Relaxed structures: Fm-3m CaO(100) on Fm-3m HoN(100)

1 cell of CaO(100) on 1 of HoN(100), with [01-1] along [011]; the film is strained by +1.1% and +1.1% in the plane and −0.3% along its normal. The learned potential PET-MAD placed the film on the substrate, for up to three pairs of terminations. DFT then relaxed up to 6 Å on each side of the interface, with the rest of the substrate held and the rest of the film rigid, and the same atoms of each slab alone.

The interface (8 Ca, 10 Ho, 10 N and 8 O atoms), relaxed in r2SCAN+rVV10:
36
Lattice="3.4255 0 0 0 3.4255 0 0 0 56" pbc="T T F"
Ho 1.713 1.711 7.514
N 3.421 3.423 7.557
N 1.709 1.713 9.891
Ho 0.002 3.425 9.909
N 0 0 12.378
Ho 1.713 1.713 12.378
Ho 0 0 14.801
N 1.713 1.713 14.801
N 0 0 17.223
Ho 1.713 1.713 17.223
Ho 0 0 19.645
N 1.713 1.713 19.645
N 0 0 22.067
Ho 1.713 1.713 22.067
Ho 0 0 24.489
N 1.713 1.713 24.489
N 3.425 0 26.915
Ho 1.713 1.713 26.908
Ho 0 0 29.316
N 1.712 1.713 29.297
O 0 0 31.708
Ca 1.713 1.713 31.733
Ca 0 0 34.108
O 1.712 1.713 34.114
O 3.425 0 36.483
Ca 1.712 1.713 36.483
Ca 3.425 0 38.873
O 1.712 1.713 38.873
O 3.425 0 41.263
Ca 1.712 1.713 41.263
Ca 3.425 0 43.654
O 1.712 1.713 43.654
O 3.424 0 46.026
Ca 1.714 1.713 46.034
O 1.712 1.71 48.356
Ca 0 3.423 48.384

The strained slab of Fm-3m CaO(100) alone (8 Ca and 8 O atoms), relaxed in r2SCAN+rVV10:
16
Lattice="3.4255 0 0 0 3.4255 0 0 0 30.24" pbc="T T F"
Ca 1.712 1.712 6.814
O 3.424 3.425 6.833
O 1.712 1.712 9.149
Ca 3.425 3.425 9.159
O 3.425 0 11.535
Ca 1.712 1.713 11.535
Ca 3.425 0 13.925
O 1.712 1.713 13.925
O 3.425 0 16.316
Ca 1.712 1.713 16.316
Ca 3.425 0 18.706
O 1.712 1.713 18.706
O 3.423 0 21.078
Ca 1.713 1.712 21.087
O 1.711 1.71 23.409
Ca 0 3.423 23.437
